Relaxed structures from a DFT study of these cases:
- an O vacancy with added 2 F near the interface of amorphous Al2O3 on amorphous InGaZnO4
- an O vacancy near the interface of amorphous Al2O3 on amorphous InGaZnO4

They can include metastable forms and reference structures, such as a clean host or a free molecule. Learned potentials proposed many of the starting structures, and made any amorphous part.

A periodic cell (Al52F2Ga20In20O157Zn20), relaxed in r2SCAN:
271
Lattice="11 0 0 0 11 0 0 0 25.6374" pbc="T T T"
O 0.233 9.926 0.218
Ga 8.306 3.728 0.291
F 5.452 7.208 0.426
In 2.516 3.893 0.48
Zn 6.999 0.328 0.674
Zn 3.54 0.512 0.665
Ga 5.61 5.049 1.113
O 9.005 5.254 1.104
In 10.927 6.126 1.142
In 3.379 7.474 1.138
O 1.301 7.749 1.144
In 9.315 9.03 1.074
O 5.771 3.119 1.158
O 3.803 5.374 1.266
F 7.452 7.843 1.38
O 3.068 2.174 1.643
O 9.038 2.594 1.594
O 3.3 9.792 1.594
O 0.385 0.951 1.746
Zn 10.939 2.881 1.663
Zn 1.41 9.733 1.813
O 0.925 4.454 2.173
O 5.821 0.225 2.31
O 8.782 10.544 2.504
Ga 5.767 2.038 2.588
O 9.762 7.475 2.56
O 6.352 5.511 2.796
Zn 8.459 5.86 2.919
O 4.339 7.673 3.022
Ga 10.351 0.275 3.105
Ga 2.828 2.003 3.439
Zn 8.824 2.861 3.498
O 0.421 9.73 3.517
In 4.274 9.86 3.463
O 1.187 6.714 3.718
O 7.147 2.035 3.808
O 4.589 2.647 3.896
Zn 5.029 4.659 4.014
Ga 1.365 4.862 3.958
Ga 10.842 7.948 3.966
O 2.92 0.341 4.154
O 9.333 4.532 4.231
In 6.069 7.323 4.239
In 7.392 10.882 4.156
Zn 2.996 7.069 4.342
O 1.618 2.988 4.355
O 10.082 1.45 4.496
O 6.013 9.375 4.471
O 3.238 5.129 4.562
O 7.933 6.867 4.972
Zn 1.633 10.163 5.043
O 3.011 8.82 5.115
Ga 5.705 2.382 5.517
O 6.196 4.183 5.532
O 8.774 10.049 5.521
Zn 0.102 2.95 5.649
O 10.681 8.098 5.762
O 0.851 4.896 5.879
O 6.6 0.869 5.954
In 8.292 4.965 5.956
O 5.05 6.799 6.067
In 2.782 4.017 6.383
In 9.783 0.535 6.518
O 4.132 2.302 6.59
In 8.689 8.215 6.592
Zn 0.307 6.519 6.738
O 0.847 10.732 6.729
In 3.925 8.292 6.936
O 9.709 2.628 7.027
Zn 2.723 0.911 7.113
O 1.476 2.511 7.173
O 4.151 10.389 7.317
Zn 5.647 5.384 7.361
O 9.412 6.28 7.374
O 1.767 7.667 7.6
In 6.366 10.802 7.684
O 7.427 4.434 7.791
O 7.028 8.778 7.782
Ga 0.82 9.271 7.892
O 3.997 4.497 8.012
O 8.436 0.405 8.172
In 8.076 2.554 8.518
O 6.068 1.874 8.644
Ga 4.402 2.704 8.555
O 10.118 9.018 8.597
In 0.239 3.042 8.802
Zn 8.537 5.513 9.023
O 4.203 8.312 9.047
O 3.322 1.158 9.118
Ga 3.874 10.206 9.225
O 5.92 6.101 9.252
O 1.953 9.748 9.345
O 10.948 1.095 9.508
O 9.435 3.808 9.646
Zn 2.256 7.577 9.566
In 6.313 8.133 9.659
O 5.701 10.381 9.81
O 1.687 3.895 10.004
In 9.35 10.948 10.038
Zn 1.642 0.503 10.113
Ga 9.989 7.898 10.123
O 8.317 7.064 10.221
Ga 4.695 5.279 10.336
O 4.531 3.414 10.375
O 0.485 6.909 10.364
Zn 6.098 1.265 10.554
O 8.048 1.527 10.591
O 3.203 6.401 10.759
Ga 2.874 3.003 11.189
O 9.76 9.36 11.296
In 1.198 5.32 11.6
O 2.171 1.396 11.691
In 9.183 2.858 11.734
O 3.394 9.362 11.808
O 5.44 5.923 12.008
Zn 7.532 6.287 11.973
Ga 4.229 7.506 11.963
O 5.905 8.478 11.956
O 5.212 1.217 12.234
O 10.959 3.669 12.264
O 8.118 4.543 12.396
Zn 5.01 10.321 12.389
O 2.838 4.232 12.531
O 10.108 1.048 12.73
Ga 0.928 1.265 13.028
Ga 9.802 8.944 13.105
O 8.308 7.754 13.213
Ga 2.296 9.121 13.306
Zn 4.351 4.897 13.43
O 0.552 8.28 13.405
O 3.267 7.359 13.497
O 0.584 5.617 13.636
Ga 5.928 2.034 13.681
O 7.785 2.183 13.75
Ga 6.696 8.438 13.771
O 1.536 10.753 13.893
O 5.871 3.838 14.011
Al 0.063 3.998 14.061
Al 7.746 4.065 14.054
O 6.253 10.193 14.061
O 0.98 2.504 14.336
Al 0.652 6.991 14.642
O 9.493 9.937 14.601
In 9.31 1.069 14.775
O 9.433 3.808 14.838
O 7.466 5.589 15.032
O 3.129 9.245 15.09
O 5.739 7.615 15.221
O 4.131 5.705 15.338
Al 3.654 7.519 15.319
O 5.316 1.453 15.371
O 10.213 7.244 15.611
Al 1.957 10.448 15.633
O 1.983 6.788 15.734
Al 6.183 10.932 15.668
O 3.073 3.411 15.829
Al 5.83 5.7 15.829
Al 8.649 6.495 16.044
Al 1.408 2.526 16.081
O 0.668 4.274 16.075
Al 2.455 5.061 16.083
Al 9.838 8.982 16.078
O 7.826 0.317 16.215
O 2.25 1.004 16.307
Al 4.596 2.766 16.408
O 8.189 8.248 16.357
O 0.484 9.672 16.361
O 10.529 1.878 16.466
Al 9.814 3.578 16.664
O 5.745 4.107 16.773
O 5.533 9.756 16.797
Al 6.518 8.226 16.937
O 8.07 2.814 17.241
O 8.922 5.15 17.193
O 3.964 7.67 17.296
O 6.643 6.399 17.371
Al 7.275 4.327 17.631
O 2.742 10.171 17.703
Al 7.897 1.156 17.772
O 4.292 1.942 17.926
O 2.522 5.223 17.858
Al 4.199 9.314 17.861
Al 2.632 1.059 18.144
O 1.537 2.59 18.057
Al 0.995 9.592 18.074
Al 2.738 6.887 18.343
O 10.314 3.52 18.497
O 10.183 9.103 18.534
O 6.482 0.543 18.645
Al 10.883 1.797 18.644
Al 1.151 4.316 18.638
O 1.373 7.957 18.558
O 6.747 8.513 18.718
O 0.875 0.214 18.823
O 9.321 0.817 18.753
O 0.113 5.758 18.882
Al 9.454 5.058 19.212
Al 7.199 6.796 19.154
O 7.46 4.756 19.34
O 8.94 6.847 19.331
Al 10.696 7.449 19.272
Al 5.114 1.529 19.468
O 4.556 9.349 19.648
Al 9.476 10.303 19.649
Al 6.38 9.98 19.795
O 3.327 0.902 19.894
O 3.446 6.764 19.966
O 1.864 4.254 20.346
O 0.445 1.92 20.446
O 5.947 6.409 20.364
O 5.979 2.819 20.451
O 7.991 10.181 20.514
Al 0.988 0.203 20.71
Al 6.14 4.642 20.806
Al 4.838 7.774 20.784
O 5.558 0.367 20.872
O 9.76 4.722 20.944
O 2.083 9.756 20.852
O 0.114 7.487 21
Al 3.765 10.489 20.954
Al 2.934 5.487 21.063
O 10.454 10.375 21.069
Al 1.292 3.004 21.478
O 6.192 8.8 21.492
O 4.362 4.577 21.616
Al 6.574 1.671 21.814
Al 0.043 5.798 21.817
Al 1.677 8.176 21.787
O 3.619 8.238 22.065
Al 7.595 9.629 22.147
O 8.243 2.361 22.229
O 1.813 6.281 22.17
O 7.17 4.879 22.338
Al 8.852 4.214 22.39
O 1.02 0.467 22.523
O 2.69 2.462 22.503
O 0.427 3.98 22.639
O 3.888 10.919 22.779
Al 4.128 3.399 22.916
Al 10.61 10.246 22.857
O 6.98 0.129 22.997
O 9.069 9.066 22.96
O 5.598 2.436 23.117
O 9.758 5.95 23.09
Al 2.484 0.852 23.308
O 0.768 8.87 23.274
O 4.98 6.38 23.587
Al 4.164 7.885 23.701
Al 8.674 1.71 23.834
Al 6.56 5.791 23.752
Al 9.244 7.47 23.771
Al 5.37 10.759 23.769
O 10.003 0.565 24.143
O 9.298 3.546 24.194
Al 0.08 3.94 24.327
O 7.552 7.191 24.268
O 5.394 9.082 24.352
O 4.038 3.467 24.692
O 2.801 8.028 24.799
O 2.127 0.554 24.969
Al 5.665 2.579 24.988
Al 0.999 8.415 25.01
O 7.476 2.002 25.145
O 5.176 0.793 25.212
O 6.669 4.662 25.177
O 0.99 5.153 25.202
O 10.242 7.66 25.226
O 0.562 2.591 25.366
Al 6.707 8.321 25.387
Al 0.408 0.747 25.487
O 7.728 9.768 25.535

A periodic cell (Al52F2Ga20In20O157Zn20, charge +1, net moment 1 μB), relaxed in r2SCAN:
271
Lattice="11 0 0 0 11 0 0 0 25.6374" pbc="T T T"
Ga 8.352 3.695 0.073
O 7.612 9.407 0.065
O 0.193 9.9 0.183
In 2.694 4.054 0.513
Zn 3.439 0.577 0.699
F 6.778 6.857 0.816
F 5.296 8.7 0.767
Zn 6.419 10.64 0.828
In 9.349 9.015 1.027
O 4.019 5.57 1.135
In 10.993 6.114 1.147
In 3.468 7.635 1.133
O 1.348 7.742 1.107
O 5.795 3.172 1.209
O 9.023 5.14 1.197
Ga 5.82 5.156 1.158
Zn 0.203 2.848 1.623
O 9.222 2.965 1.611
O 0.239 0.912 1.697
O 2.976 2.253 1.672
O 3.18 9.918 1.725
Zn 1.326 9.725 1.811
O 1.031 4.496 2.154
O 5.639 0.221 2.46
O 9.659 7.442 2.509
O 8.75 10.438 2.53
Ga 5.851 2.045 2.602
O 6.396 5.473 2.948
Ga 10.29 0.23 3.125
Zn 8.447 5.818 3.067
O 4.3 7.68 3.092
Ga 2.856 2.022 3.497
O 0.362 9.692 3.517
Zn 8.922 2.852 3.563
In 4.2 9.873 3.58
O 7.303 1.93 3.683
O 1.095 6.7 3.68
O 4.641 2.629 3.914
Ga 1.348 4.861 3.984
Ga 10.742 7.923 3.955
Zn 5.026 4.645 4.09
In 7.378 10.843 4.201
O 2.872 0.391 4.292
O 1.571 2.996 4.338
O 9.387 4.528 4.301
Zn 2.907 7.077 4.318
In 6.025 7.304 4.335
O 10.104 1.422 4.505
O 5.985 9.355 4.53
O 3.22 5.136 4.575
O 7.925 6.843 5.021
O 2.934 8.807 5.15
Zn 1.546 10.147 5.056
Ga 5.628 2.38 5.607
O 6.221 4.133 5.577
O 8.759 10.057 5.579
Zn 0.11 2.95 5.684
O 10.639 8.079 5.747
O 6.563 0.882 5.939
O 0.855 4.925 5.904
In 8.312 4.932 6.027
O 5.011 6.773 6.132
In 2.753 4.08 6.452
In 9.764 0.554 6.569
O 4.06 2.331 6.616
In 8.686 8.214 6.649
Zn 0.293 6.541 6.773
O 0.818 10.74 6.756
O 9.652 2.664 7.005
In 3.88 8.288 6.964
Zn 2.687 0.908 7.093
O 1.444 2.54 7.197
O 4.138 10.387 7.321
Zn 5.652 5.4 7.427
O 9.416 6.272 7.415
O 1.74 7.683 7.625
In 6.352 10.805 7.687
O 7.006 8.781 7.797
O 7.409 4.456 7.852
Ga 0.8 9.291 7.935
O 3.993 4.51 8.062
O 8.411 0.42 8.213
In 8.05 2.566 8.548
O 6.036 1.883 8.627
Ga 4.364 2.705 8.59
O 10.092 9.008 8.599
In 0.225 3.067 8.836
O 3.293 1.159 9.107
Zn 8.534 5.528 9.074
O 4.181 8.32 9.067
Ga 3.857 10.214 9.236
O 5.912 6.12 9.296
O 1.935 9.759 9.372
O 10.918 1.097 9.472
Zn 2.243 7.593 9.599
O 9.428 3.815 9.667
In 6.299 8.153 9.682
O 5.684 10.396 9.816
O 1.686 3.918 10.018
Zn 1.616 0.53 10.096
Ga 9.976 7.919 10.149
In 9.325 10.994 10.112
O 8.306 7.085 10.244
O 4.521 3.411 10.406
Ga 4.682 5.28 10.356
O 0.473 6.929 10.385
Zn 6.062 1.28 10.552
O 8.008 1.57 10.609
O 3.192 6.399 10.775
Ga 2.857 3.022 11.217
O 9.749 9.378 11.32
In 1.19 5.343 11.621
O 2.155 1.408 11.675
In 9.166 2.884 11.754
O 3.405 9.357 11.795
O 5.43 5.923 12.028
Zn 7.522 6.307 11.989
Ga 4.233 7.505 11.97
O 5.914 8.475 11.962
O 5.196 1.219 12.239
O 10.958 3.673 12.271
O 8.114 4.568 12.412
Zn 5.011 10.321 12.393
O 2.817 4.24 12.564
O 10.089 1.034 12.688
Ga 0.906 1.267 13
Ga 9.807 8.961 13.138
O 8.322 7.76 13.237
Ga 2.296 9.116 13.284
Zn 4.352 4.893 13.435
O 0.552 8.286 13.408
O 3.255 7.363 13.494
O 0.564 5.632 13.65
Ga 5.936 2.038 13.669
O 7.794 2.191 13.74
Ga 6.71 8.446 13.777
O 1.538 10.756 13.848
O 5.874 3.839 14.022
Al 0.064 4.004 14.069
Al 7.746 4.073 14.064
O 6.269 10.201 14.052
O 0.941 2.48 14.332
O 9.51 9.948 14.644
Al 0.654 7.008 14.655
In 9.319 1.073 14.77
O 9.431 3.804 14.845
O 7.474 5.593 15.043
O 3.149 9.263 15.069
O 5.742 7.62 15.219
O 4.135 5.714 15.331
Al 3.659 7.532 15.306
O 5.324 1.457 15.356
Al 1.967 10.467 15.575
O 1.994 6.799 15.738
O 10.235 7.262 15.651
Al 6.195 10.943 15.654
O 3.079 3.413 15.795
Al 5.832 5.707 15.823
Al 8.667 6.507 16.035
Al 1.419 2.527 16.061
O 0.679 4.274 16.05
Al 2.464 5.064 16.057
Al 9.853 8.998 16.15
O 7.827 0.34 16.214
O 2.266 1.006 16.279
O 8.186 8.249 16.346
O 0.529 9.68 16.326
Al 4.609 2.779 16.377
O 10.538 1.878 16.482
Al 9.822 3.583 16.663
O 5.75 4.116 16.767
O 5.557 9.77 16.792
Al 6.521 8.225 16.922
O 8.942 5.163 17.197
O 8.078 2.835 17.251
O 3.98 7.686 17.285
O 6.646 6.395 17.377
Al 7.281 4.355 17.619
O 2.773 10.194 17.709
Al 7.904 1.175 17.764
O 2.538 5.219 17.83
Al 4.22 9.329 17.84
O 4.309 1.954 17.897
O 1.561 2.586 18.037
Al 1.038 9.603 18.025
Al 2.658 1.067 18.109
Al 2.746 6.885 18.308
O 10.168 9.101 18.418
O 10.343 3.523 18.485
O 1.386 7.968 18.526
Al 10.898 1.792 18.605
Al 1.192 4.305 18.632
O 6.495 0.569 18.663
O 9.33 0.82 18.736
O 6.755 8.516 18.704
O 0.884 0.203 18.803
O 0.155 5.746 18.909
Al 7.224 6.806 19.139
Al 9.479 5.05 19.199
Al 10.717 7.45 19.222
O 7.47 4.764 19.339
O 8.966 6.848 19.311
Al 5.112 1.545 19.44
O 4.569 9.383 19.633
Al 9.489 10.287 19.594
Al 6.409 9.982 19.787
O 3.36 0.926 19.871
O 3.474 6.747 19.925
O 1.964 4.23 20.324
O 0.477 1.915 20.42
O 5.926 2.873 20.448
O 5.963 6.42 20.359
O 8.022 10.189 20.502
Al 0.997 0.192 20.679
Al 4.849 7.797 20.704
Al 6.182 4.677 20.789
O 5.6 0.394 20.902
O 9.768 4.691 20.924
O 0.143 7.509 20.941
O 2.127 9.757 20.861
Al 3.78 10.53 20.927
O 10.488 10.321 21.001
Al 2.976 5.496 21.072
Al 1.324 3.003 21.447
O 6.22 8.808 21.402
Al 6.61 1.737 21.725
Al 0.071 5.799 21.743
Al 1.684 8.158 21.75
O 4.411 4.667 21.795
O 3.665 8.128 22.042
O 1.822 6.29 22.13
Al 7.605 9.597 22.128
O 8.236 2.396 22.232
O 7.148 4.878 22.34
Al 8.883 4.238 22.406
O 0.986 0.449 22.5
O 2.695 2.433 22.498
O 0.5 4.005 22.601
O 3.85 10.933 22.745
Al 10.613 10.213 22.797
Al 4.148 3.314 22.924
O 9.096 9.089 22.932
O 7.155 0.187 23.005
O 9.83 6.013 22.986
O 5.546 2.2 23.122
O 0.76 8.833 23.244
Al 2.437 0.829 23.3
Al 5.397 0.026 23.652
Al 8.46 1.385 23.719
Al 9.329 7.488 23.701
Al 4.19 8.137 23.692
Al 6.599 5.791 23.77
O 5.527 9.294 24.019
O 9.945 0.481 24.091
O 7.647 7.177 24.066
O 9.367 3.774 24.15
O 5.219 6.797 24.234
Al 0.149 3.931 24.29
O 4.118 3.458 24.688
O 2.844 8.238 24.798
O 2.081 0.524 24.96
Al 1.023 8.426 24.988
O 7.537 2.058 25.086
Al 5.747 2.597 25.07
O 6.688 4.578 25.104
Al 6.484 8.119 25.11
O 1.079 5.118 25.207
O 10.27 7.602 25.22
O 5.191 0.787 25.289
O 0.488 2.535 25.298
Al 0.329 0.726 25.421

A periodic cell (Al52F2Ga20In20O157Zn20, charge +1, net moment 1 μB), relaxed in r2SCAN:
271
Lattice="11 0 0 0 11 0 0 0 25.6374" pbc="T T T"
Ga 8.35 3.693 0.076
O 7.617 9.411 0.076
O 0.189 9.904 0.188
In 2.694 4.052 0.521
Zn 3.45 0.569 0.704
F 6.777 6.862 0.817
F 5.293 8.706 0.758
Zn 6.418 10.641 0.831
In 9.352 9.019 1.047
O 4.02 5.571 1.139
In 10.997 6.113 1.139
In 3.469 7.638 1.138
O 1.35 7.742 1.103
O 5.809 3.173 1.212
O 9.029 5.134 1.192
Ga 5.823 5.157 1.162
Zn 0.19 2.846 1.632
O 9.208 2.955 1.62
O 0.241 0.911 1.711
O 2.989 2.249 1.67
O 3.182 9.909 1.73
Zn 1.329 9.729 1.809
O 1.029 4.491 2.149
O 5.608 0.233 2.432
O 9.673 7.432 2.507
Ga 5.858 2.039 2.602
O 8.77 10.426 2.578
O 6.407 5.473 2.949
Zn 8.458 5.805 3.061
O 4.326 7.682 3.092
Ga 10.312 0.232 3.158
Ga 2.876 2.014 3.494
O 0.378 9.683 3.52
Zn 8.924 2.827 3.579
In 4.228 9.875 3.576
O 7.293 1.915 3.707
O 1.125 6.693 3.672
O 4.655 2.629 3.917
Ga 10.765 7.906 3.948
Ga 1.354 4.851 3.98
Zn 5.038 4.646 4.095
O 2.896 0.387 4.304
O 1.582 2.983 4.32
O 9.383 4.514 4.294
Zn 2.934 7.072 4.322
In 6.058 7.315 4.329
In 7.441 10.851 4.278
O 10.097 1.412 4.541
O 6.027 9.369 4.511
O 3.228 5.128 4.572
O 7.952 6.853 5.021
Zn 1.569 10.126 5.045
O 2.972 8.803 5.153
Ga 5.658 2.369 5.602
O 6.233 4.13 5.577
Zn 0.115 2.885 5.664
O 10.671 8.058 5.736
O 8.797 10.081 5.686
O 0.849 4.892 5.889
O 6.609 0.892 5.994
In 8.315 4.939 6.017
O 5.04 6.761 6.118
In 2.755 4.061 6.431
O 4.077 2.322 6.599
In 8.732 8.206 6.686
In 9.817 0.511 6.759
Zn 0.314 6.514 6.758
O 0.874 10.713 6.76
In 3.928 8.276 6.964
Zn 2.723 0.877 7.057
O 9.681 2.634 7.054
O 1.463 2.515 7.177
O 4.182 10.37 7.333
Zn 5.657 5.38 7.416
O 9.435 6.236 7.401
O 1.795 7.632 7.604
In 6.398 10.803 7.742
O 7.418 4.446 7.847
O 7.005 8.764 7.796
Ga 0.844 9.233 7.899
O 3.989 4.501 8.053
O 8.42 0.406 8.376
O 10.13 8.896 8.487
O 6.024 1.885 8.626
In 8.043 2.564 8.56
Ga 4.351 2.695 8.566
In 0.227 3.071 8.797
O 3.295 1.147 9.084
Zn 8.535 5.537 9.057
O 4.198 8.301 9.078
Ga 3.865 10.195 9.239
O 5.916 6.101 9.292
O 10.906 1.069 9.369
O 1.945 9.733 9.357
Zn 2.247 7.568 9.588
O 9.446 3.842 9.663
In 6.309 8.141 9.675
O 5.668 10.4 9.868
Zn 1.607 0.533 10.014
O 1.664 3.922 10.013
Ga 9.976 7.939 10.095
O 8.306 7.092 10.23
Ga 4.676 5.266 10.337
In 9.355 0.188 10.406
O 4.505 3.394 10.399
O 0.467 6.939 10.388
Zn 5.999 1.341 10.553
O 7.926 1.717 10.657
O 3.181 6.373 10.774
Ga 2.836 3.022 11.202
O 9.738 9.366 11.295
O 2.132 1.397 11.621
In 1.183 5.349 11.618
In 9.149 3.022 11.721
O 3.414 9.338 11.781
O 5.413 5.902 12.02
Zn 7.493 6.356 11.977
Ga 4.227 7.487 11.964
O 5.921 8.444 11.975
O 5.179 1.212 12.259
O 10.976 3.65 12.29
Zn 5.037 10.306 12.337
O 10.066 0.999 12.461
O 8.116 4.644 12.453
O 2.79 4.209 12.581
Ga 0.867 1.252 12.92
Ga 9.805 8.944 13.109
O 8.316 7.77 13.251
Ga 2.291 9.113 13.259
Zn 4.347 4.864 13.423
O 0.546 8.282 13.399
O 3.241 7.357 13.485
O 0.526 5.63 13.636
Ga 5.954 2.018 13.672
O 7.82 2.197 13.738
Ga 6.702 8.451 13.794
O 1.508 10.755 13.803
O 5.877 3.82 14.014
Al 0.048 3.999 14.09
Al 7.731 4.091 14.081
O 6.274 10.208 14.053
O 0.773 2.369 14.341
Al 0.638 7.004 14.643
O 9.519 9.987 14.594
In 9.329 1.1 14.77
O 9.407 3.817 14.864
O 7.449 5.604 15.057
O 3.112 9.261 15.056
O 5.721 7.625 15.225
O 4.121 5.707 15.318
Al 3.636 7.531 15.297
O 5.337 1.46 15.364
Al 1.927 10.472 15.536
O 10.217 7.278 15.633
O 1.976 6.788 15.725
Al 6.199 10.942 15.659
O 3.058 3.391 15.757
Al 5.81 5.725 15.834
Al 1.387 2.509 16.05
O 0.679 4.258 15.986
Al 2.455 5.051 16.036
Al 8.653 6.518 16.034
Al 9.832 9.019 16.105
O 7.836 0.34 16.216
O 2.24 0.996 16.265
O 8.17 8.27 16.324
O 0.498 9.698 16.317
Al 4.595 2.78 16.367
O 10.506 1.882 16.515
Al 9.783 3.582 16.678
O 5.726 4.129 16.77
O 5.543 9.773 16.791
Al 6.51 8.235 16.926
O 8.93 5.176 17.198
O 8.054 2.847 17.256
O 3.961 7.686 17.274
O 6.637 6.406 17.383
Al 7.26 4.372 17.623
O 2.757 10.197 17.712
Al 7.895 1.181 17.767
O 2.519 5.212 17.811
Al 4.2 9.33 17.836
O 4.288 1.957 17.887
O 1.546 2.591 18.021
Al 1.018 9.61 18.017
Al 2.64 1.064 18.102
Al 2.729 6.879 18.298
O 10.165 9.111 18.438
O 10.334 3.536 18.484
O 1.374 7.97 18.508
Al 10.883 1.798 18.605
Al 1.188 4.304 18.646
O 6.481 0.575 18.655
O 6.755 8.525 18.703
O 0.872 0.212 18.799
O 9.314 0.833 18.751
O 0.153 5.751 18.914
Al 7.219 6.817 19.147
Al 9.473 5.062 19.204
Al 10.713 7.46 19.224
O 7.462 4.775 19.342
O 8.962 6.856 19.311
Al 5.098 1.552 19.433
O 4.559 9.385 19.628
Al 9.481 10.297 19.603
Al 6.399 9.989 19.787
O 3.348 0.932 19.866
O 3.462 6.746 19.915
O 1.966 4.228 20.326
O 0.474 1.925 20.416
O 5.918 2.879 20.44
O 5.952 6.427 20.358
O 8.011 10.197 20.504
Al 0.992 0.199 20.678
Al 4.837 7.802 20.701
Al 6.172 4.683 20.793
O 5.589 0.401 20.894
O 9.763 4.699 20.926
O 0.14 7.516 20.942
O 2.12 9.761 20.859
Al 3.772 10.536 20.923
O 10.481 10.337 21.008
Al 2.971 5.501 21.073
O 6.211 8.814 21.396
Al 1.323 3.004 21.453
Al 6.604 1.743 21.72
Al 0.066 5.805 21.747
O 4.407 4.673 21.795
Al 1.678 8.165 21.753
O 3.658 8.127 22.041
O 1.816 6.294 22.13
Al 7.597 9.6 22.129
O 8.231 2.402 22.227
O 7.143 4.885 22.34
Al 8.878 4.242 22.408
O 0.986 0.459 22.499
O 2.694 2.439 22.504
O 0.495 4.007 22.601
O 3.847 10.935 22.743
Al 10.609 10.222 22.801
Al 4.146 3.321 22.929
O 9.091 9.094 22.931
O 7.151 0.193 22.998
O 9.826 6.019 22.989
O 5.544 2.208 23.117
O 0.757 8.842 23.246
Al 2.437 0.832 23.305
Al 5.396 0.028 23.649
Al 8.459 1.391 23.714
Al 9.328 7.495 23.706
Al 4.191 8.14 23.691
Al 6.598 5.796 23.774
O 5.534 9.296 24.012
O 9.943 0.486 24.091
O 9.364 3.773 24.149
O 7.646 7.182 24.068
O 5.218 6.8 24.233
Al 0.146 3.929 24.292
O 4.12 3.462 24.692
O 2.845 8.245 24.797
O 2.082 0.527 24.965
Al 1.023 8.431 24.99
O 7.535 2.059 25.082
Al 5.746 2.599 25.072
O 6.689 4.582 25.105
Al 6.487 8.124 25.113
O 1.083 5.115 25.202
O 10.269 7.608 25.223
O 5.19 0.79 25.281
O 0.478 2.535 25.306
Al 0.329 0.728 25.43
